Relaxed structures: C2/m Al2O3(100) on Fm-3m BaS(100)

5 cells of Al2O3(100) on 4 of BaS(100), with [011] along [001]; the film is strained by +1.8% and −1.6% in the plane and −0.2% along its normal. The learned potential PET-MAD placed the film on the substrate, for up to three pairs of terminations. DFT then relaxed up to 6 Å on each side of the interface, with the rest of the substrate held and the rest of the film rigid, and the same atoms of each slab alone.

The interface (80 Al, 24 Ba, 120 O and 24 S atoms), relaxed in r2SCAN+rVV10:
248
Lattice="4.517 4.517 0 -9.034 9.034 0 0 0 53.76" pbc="T T F"
S 0.002 0.002 6.983
Ba -2.255 2.259 6.977
S -4.515 4.519 6.983
S 0.002 4.519 6.983
Ba -6.772 6.776 6.977
Ba -2.255 6.776 6.977
S -4.515 9.036 6.983
Ba -6.772 11.293 6.977
Ba 0.004 0.004 10.117
S -2.257 2.264 10.109
S 2.26 2.264 10.109
Ba -4.513 4.521 10.117
Ba 0.004 4.521 10.117
S -6.774 6.781 10.109
S -2.257 6.781 10.109
Ba -4.513 9.038 10.117
S 0 0 13.325
Ba -2.259 2.259 13.325
Ba 2.259 2.259 13.325
S -4.517 4.517 13.325
S 0 4.517 13.325
Ba -6.776 6.776 13.325
Ba -2.259 6.776 13.325
S -4.517 9.034 13.325
Ba 0 0 16.519
S -2.259 2.259 16.519
S 2.259 2.259 16.519
Ba -4.517 4.517 16.519
Ba 0 4.517 16.519
S -6.776 6.776 16.519
S -2.259 6.776 16.519
Ba -4.517 9.034 16.519
S 0 0 19.67
Ba -2.244 2.298 19.702
Ba 2.258 2.259 19.677
S 0.009 4.567 19.737
S -4.523 8.989 19.741
Ba -2.271 11.258 19.709
S -4.514 4.522 19.805
Ba -2.256 6.78 19.798
S -2.17 2.337 22.78
S 2.254 2.259 22.752
Ba 4.512 4.519 22.765
S -2.345 11.222 22.798
Ba 0.144 4.531 22.916
Ba -4.658 9.03 22.926
Ba -4.507 4.525 23.055
S -2.247 6.787 23.196
Al -2.255 6.79 25.703
O 0.262 3.123 25.813
O 3.356 4.149 25.803
O -3.029 4.976 25.77
O -0.594 5.758 25.791
O -3.912 7.825 25.767
O -1.476 8.605 25.791
O -7.857 9.434 25.829
O -4.763 10.462 25.792
O -2.085 2.311 25.957
O -2.417 11.273 25.989
Al -0.47 1.381 26.122
Al -1.407 4.046 26.112
Al -3.103 9.535 26.11
Al -4.038 12.201 26.123
Al 1.815 3.625 26.61
Al -6.306 9.963 26.61
Al -4.506 4.535 26.693
Al 0.882 6.313 26.674
Al -5.374 7.273 26.676
O 2.283 2.281 27.64
O 1.37 4.954 27.674
O -4.913 5.912 27.686
O 0.458 7.685 27.684
O -5.829 8.644 27.673
O -2.275 6.784 27.756
O -0.455 1.365 27.926
O -1.382 4.074 27.906
O -3.181 9.489 27.903
O -4.108 12.2 27.926
Al -1.812 5.481 28.823
Al -2.682 8.107 28.822
Al 0.017 0.02 28.919
Al -0.898 2.737 28.906
Al -3.588 10.852 28.903
Al 2.201 2.255 29.54
Al 1.281 4.957 29.549
Al -5.918 8.584 29.546
O 0.612 3.225 29.648
Al -5.024 5.865 29.554
O -0.309 5.941 29.622
O -6.601 6.852 29.633
Al 0.384 7.67 29.554
O -1.201 8.643 29.618
O -7.506 9.556 29.644
O 3.027 4.034 29.741
O -3.287 4.948 29.724
O 2.119 6.74 29.736
O -4.177 7.646 29.725
O -5.094 10.363 29.74
O 1.447 5.016 31.492
O -4.877 5.919 31.492
O 0.544 7.726 31.492
O -5.78 8.63 31.492
O -6.683 11.34 31.492
O -0.626 1.306 31.608
O -1.53 4.016 31.608
O -2.433 6.726 31.608
O -3.336 9.436 31.608
O -4.24 12.146 31.608
Al -2.222 2.28 31.664
Al 3.198 4.087 31.664
Al -3.125 4.99 31.664
Al -4.029 7.7 31.664
Al -4.932 10.411 31.664
Al 0.873 1.802 32.395
Al -0.031 4.513 32.395
Al -0.934 7.223 32.395
Al -7.258 8.126 32.395
Al -1.837 9.933 32.395
O 0.472 3.175 33.396
O -0.432 5.885 33.396
O -6.755 6.788 33.396
O -1.335 8.595 33.396
O -7.659 9.499 33.396
O 3.086 4.057 33.52
O -3.238 4.961 33.52
O 2.182 6.768 33.52
O -4.141 7.671 33.52
O -5.045 10.381 33.52
Al -2.737 3.623 34.521
Al 2.683 5.429 34.521
Al -3.64 6.333 34.521
Al -4.544 9.043 34.521
Al -5.447 11.753 34.521
O -0.333 1.408 35.306
Al 0.358 3.143 35.251
O -1.236 4.118 35.306
Al -0.545 5.853 35.251
O -2.14 6.828 35.306
Al -1.449 8.563 35.251
Al -7.772 9.467 35.251
O -3.043 9.538 35.306
Al -2.352 11.274 35.251
O -3.946 12.248 35.306
O 2.109 2.217 35.424
O 1.206 4.927 35.424
O -5.118 5.83 35.424
O 0.303 7.637 35.424
O -6.021 8.54 35.424
O 0.522 3.202 37.179
O -0.381 5.912 37.179
O -6.705 6.815 37.179
O -1.285 8.622 37.179
O -7.609 9.526 37.179
O 2.966 4.008 37.296
O -3.358 4.912 37.296
O 2.062 6.719 37.296
O -4.262 7.622 37.296
O -5.165 10.332 37.296
Al 2.273 2.273 37.352
Al 1.369 4.983 37.352
Al -4.954 5.886 37.352
Al 0.466 7.693 37.352
Al -5.858 8.596 37.352
Al -0.956 2.699 38.083
Al 4.464 4.505 38.083
Al -1.86 5.409 38.083
Al -2.763 8.119 38.083
Al -3.666 10.829 38.083
O -0.454 1.361 39.084
O -1.357 4.071 39.084
O -2.26 6.781 39.084
O -3.164 9.491 39.084
O -4.067 12.202 39.084
O 2.16 2.243 39.207
O 1.257 4.954 39.207
O -5.067 5.857 39.207
O 0.354 7.664 39.207
O -5.97 8.567 39.207
Al 1.758 3.615 40.209
Al 0.855 6.326 40.209
Al -5.469 7.229 40.209
Al -0.049 9.036 40.209
Al -6.373 9.939 40.209
Al -0.567 1.329 40.939
Al -1.471 4.039 40.939
Al -2.374 6.749 40.939
Al -3.277 9.459 40.939
Al -4.181 12.17 40.939
O -2.162 2.304 40.994
O 3.259 4.111 40.994
O -3.065 5.014 40.994
O -3.968 7.724 40.994
O -4.872 10.434 40.994
O 0.281 3.113 41.112
O -0.623 5.823 41.112
O -1.526 8.533 41.112
O -7.85 9.437 41.112
O -2.43 11.243 41.112
O -0.407 1.383 42.861
O -1.31 4.093 42.861
O -2.214 6.804 42.861
O -3.117 9.514 42.861
O -4.021 12.224 42.861
O 2.014 2.189 42.957
O 1.111 4.899 42.957
O -5.213 5.802 42.957
O 0.207 7.609 42.957
O -6.117 8.512 42.957
Al 0.429 3.166 43.062
Al -0.474 5.876 43.062
Al -1.378 8.586 43.062
Al -7.702 9.49 43.062
Al -2.281 11.297 43.062
Al -2.807 3.592 43.712
Al 2.613 5.399 43.712
Al -3.711 6.303 43.712
Al -4.614 9.013 43.712
Al -5.517 11.723 43.712
O 3.1 4.056 44.699
O -3.224 4.959 44.699
O 2.197 6.766 44.699
O -4.127 7.67 44.699
O -5.03 10.38 44.699
O 0.342 3.135 44.94
O -0.562 5.845 44.94
O -1.465 8.555 44.94
O -7.789 9.459 44.94
O -2.369 11.265 44.94
Al 0.807 1.785 45.971
Al -0.096 4.495 45.971
Al -0.999 7.205 45.971
Al -7.323 8.108 45.971
Al -1.903 9.915 45.971
Al 3.075 4.046 46.515
Al -3.249 4.95 46.515
Al 2.171 6.757 46.515
Al -4.152 7.66 46.515
Al -5.056 10.37 46.515
O -0.723 1.275 46.78
O -1.626 3.985 46.78
O 1.445 5.008 46.757
O -4.879 5.912 46.757
O -2.53 6.695 46.78
O 0.542 7.719 46.757
O -5.782 8.622 46.757
O -3.433 9.405 46.78
O -6.685 11.332 46.757
O -4.337 12.115 46.78

The strained slab of C2/m Al2O3(100) alone (80 Al and 120 O atoms), relaxed in r2SCAN+rVV10:
200
Lattice="4.517 4.517 0 -9.034 9.034 0 0 0 34.56" pbc="T T F"
O -2.07 2.337 6.806
O 0.283 3.121 6.829
O 3.35 4.144 6.805
O -2.973 5.048 6.805
O -0.621 5.831 6.829
O -3.877 7.758 6.805
O -1.524 8.542 6.829
O -7.848 9.445 6.829
O -4.78 10.468 6.805
O -2.427 11.252 6.829
Al -0.446 1.373 7.066
Al -1.349 4.083 7.066
Al -2.253 6.793 7.066
Al -3.156 9.504 7.066
Al -4.059 12.214 7.066
Al 1.822 3.634 7.612
Al -4.502 4.538 7.612
Al 0.918 6.345 7.612
Al -5.405 7.248 7.612
Al -6.308 9.958 7.612
O 1.386 4.995 8.642
O -4.938 5.898 8.642
O 0.482 7.705 8.642
O -5.842 8.608 8.642
O -6.745 11.319 8.642
O -0.471 1.365 8.882
O -1.374 4.075 8.882
O -2.277 6.785 8.882
O -3.181 9.495 8.882
O -4.084 12.206 8.882
Al 0.018 0.022 9.87
Al -0.885 2.732 9.87
Al -1.789 5.442 9.87
Al -2.692 8.153 9.87
Al -3.595 10.863 9.87
Al 2.202 2.256 10.52
Al 1.299 4.966 10.52
Al -5.025 5.87 10.52
Al 0.395 7.676 10.52
Al -5.928 8.58 10.52
O 0.619 3.234 10.617
O -0.285 5.944 10.617
O -6.609 6.847 10.617
O -1.188 8.654 10.617
O -7.512 9.558 10.617
O 3.036 4.038 10.715
O -3.288 4.941 10.715
O 2.132 6.748 10.715
O -4.191 7.652 10.715
O -5.095 10.362 10.715
O 1.449 5.018 12.471
O -4.875 5.922 12.471
O 0.545 7.729 12.471
O -5.779 8.632 12.471
O -6.682 11.342 12.471
O -0.625 1.308 12.587
Al -2.221 2.282 12.644
O -1.528 4.018 12.587
Al 3.2 4.089 12.644
Al -3.124 4.992 12.644
O -2.432 6.728 12.587
Al -4.027 7.703 12.644
O -3.335 9.439 12.587
Al -4.931 10.413 12.644
O -4.238 12.149 12.587
Al 0.874 1.805 13.374
Al -0.029 4.515 13.374
Al -0.933 7.225 13.374
Al -7.256 8.129 13.374
Al -1.836 9.935 13.374
O 0.473 3.177 14.375
O -0.43 5.888 14.375
O -6.754 6.791 14.375
O -1.334 8.598 14.375
O -7.657 9.501 14.375
O 3.087 4.06 14.499
O -3.237 4.963 14.499
O 2.184 6.77 14.499
O -4.14 7.673 14.499
O -5.043 10.384 14.499
Al -2.736 3.625 15.5
Al 2.685 5.432 15.5
Al -3.639 6.335 15.5
Al -4.543 9.045 15.5
Al -5.446 11.756 15.5
Al 0.359 3.145 16.231
Al -0.544 5.855 16.231
Al -1.447 8.566 16.231
Al -7.771 9.469 16.231
Al -2.351 11.276 16.231
O -0.332 1.41 16.285
O -1.235 4.12 16.285
O -2.138 6.83 16.285
O -3.042 9.541 16.285
O -3.945 12.251 16.285
O 2.111 2.219 16.403
O 1.207 4.929 16.403
O -5.116 5.833 16.403
O 0.304 7.639 16.403
O -6.02 8.543 16.403
O 0.523 3.204 18.159
O -0.38 5.914 18.159
O -6.704 6.818 18.159
O -1.283 8.625 18.159
O -7.607 9.528 18.159
Al 2.274 2.275 18.331
O 2.967 4.011 18.275
O -3.357 4.914 18.275
Al 1.371 4.985 18.331
Al -4.953 5.889 18.331
O 2.063 6.721 18.275
O -4.26 7.625 18.275
Al 0.468 7.695 18.331
Al -5.856 8.599 18.331
O -5.164 10.335 18.275
Al -0.955 2.701 19.062
Al 4.466 4.508 19.062
Al -1.858 5.411 19.062
Al -2.761 8.121 19.062
Al -3.665 10.832 19.062
O -0.452 1.363 20.063
O -1.356 4.073 20.063
O -2.259 6.784 20.063
O -3.162 9.494 20.063
O -4.066 12.204 20.063
O 2.162 2.246 20.187
O 1.258 4.956 20.187
O -5.065 5.859 20.187
O 0.355 7.666 20.187
O -5.969 8.569 20.187
Al 1.759 3.618 21.188
Al 0.856 6.328 21.188
Al -5.468 7.231 21.188
Al -0.048 9.038 21.188
Al -6.371 9.942 21.188
Al -0.566 1.331 21.918
Al -1.469 4.041 21.918
Al -2.373 6.752 21.918
Al -3.276 9.462 21.918
Al -4.179 12.172 21.918
O -2.16 2.306 21.973
O 3.26 4.113 21.973
O -3.064 5.016 21.973
O -3.967 7.727 21.973
O -4.871 10.437 21.973
O 0.282 3.115 22.091
O -0.621 5.825 22.091
O -1.525 8.536 22.091
O -7.849 9.439 22.091
O -2.428 11.246 22.091
O -0.405 1.386 23.84
O -1.309 4.096 23.84
O -2.212 6.806 23.84
O -3.116 9.516 23.84
O -4.019 12.226 23.84
O 2.015 2.191 23.936
O 1.112 4.901 23.936
O -5.212 5.805 23.936
O 0.209 7.612 23.936
O -6.115 8.515 23.936
Al 0.431 3.168 24.041
Al -0.473 5.879 24.041
Al -1.376 8.589 24.041
Al -7.7 9.492 24.041
Al -2.28 11.299 24.041
Al -2.806 3.595 24.691
Al 2.615 5.402 24.691
Al -3.709 6.305 24.691
Al -4.613 9.015 24.691
Al -5.516 11.725 24.691
O 3.102 4.058 25.678
O -3.222 4.962 25.678
O 2.198 6.769 25.678
O -4.125 7.672 25.678
O -5.029 10.382 25.678
O 0.343 3.137 25.919
O -0.56 5.847 25.919
O -1.464 8.558 25.919
O -7.788 9.461 25.919
O -2.367 11.268 25.919
Al 0.809 1.787 26.95
Al -0.095 4.497 26.95
Al -0.998 7.207 26.95
Al -7.322 8.111 26.95
Al -1.901 9.917 26.95
Al 3.076 4.049 27.494
Al -3.247 4.952 27.494
Al 2.173 6.759 27.494
Al -4.151 7.662 27.494
Al -5.054 10.373 27.494
O 1.447 5.011 27.736
O -4.877 5.914 27.736
O 0.543 7.721 27.736
O -5.781 8.624 27.736
O -6.684 11.335 27.736
O -0.722 1.277 27.759
O -1.625 3.987 27.759
O -2.528 6.697 27.759
O -3.432 9.408 27.759
O -4.335 12.118 27.759
